Crystal record: Cs2Ag2HfSe3S (P1)

Cs2Ag2HfSe3S was derived from Cs2Ag2HfSe4 (C222; itself a constructed crystal) by replacing 25% of the Se by S in an ordered pattern.

How was it computed?
Structure relaxed by HSE06 in our DFT code. Relaxed separately: r2SCAN (our DFT code) and the machine-learned potential MACE-MPA-0.

Computing times, on virtual CPUs of a shared AMD EPYC server
Method | k-points | One run
HSE06 (our DFT code) | 3×3×3 | 96 s on 2 CPUs
r2SCAN (our DFT code) | 5×5×4 | 3.7 min on 1 CPU
MACE-MPA-0 | n/a | under 1 s on 1 CPU
One run is the wall time to compute the 9-atom cell from scratch, at fixed geometry with those k-points, plus any analysis of its bands, orbitals and charges, which differs between methods. Semilocal runs correct the energies, forces and stresses of HSE06 (our DFT code) for a coarse k-mesh, and a single run's time leaves them out.

The formation energy's elemental references include the S8 molecule. The HSE06 k-mesh is coarse, which can put its gap about 0.05 eV off.

Where are the atoms?
The crystal is triclinic (P1). Its primitive cell in POSCAR format:
Cs2Ag2HfSe3S
1.0
3.1947 -7.2493 -0.0182
3.1534 7.2313 -0.0208
-0.039 -0.001 6.3207
S Se Ag Cs Hf
1 3 2 2 1
Direct
0.8096 0.6151 0.7842
0.1684 0.3737 0.7705
0.6301 0.8331 0.2291
0.3765 0.1672 0.2246
0.9995 0.9954 0.9928
0.5051 0.5022 0.5014
0.0034 0.5081 0.2644
0.5074 0.0063 0.7337
0.5001 0.4988 0.9993

What is known of its stability?
At 0 K, HSE06 finds no imaginary vibration at the zone centre.

What does the calculation predict?
Band gap (eV): HSE06 gives 2.73, r2SCAN gives 2.33
Formation energy (eV/atom): HSE06 gives −1.152, r2SCAN gives −1.191, MACE-MPA-0 gives −1.022
Volume per atom (Å³): HSE06 gives 32.28, r2SCAN gives 31.57, MACE-MPA-0 gives 32.66
Bulk modulus (GPa): MACE-MPA-0 gives 21
Harmonic-mean electron mass (m_e): r2SCAN gives 0.355
Shear modulus (GPa): MACE-MPA-0 gives 12

In HSE06 the gap is indirect. LDA in the program GPAW disagrees on the band gap, giving 1.55 eV.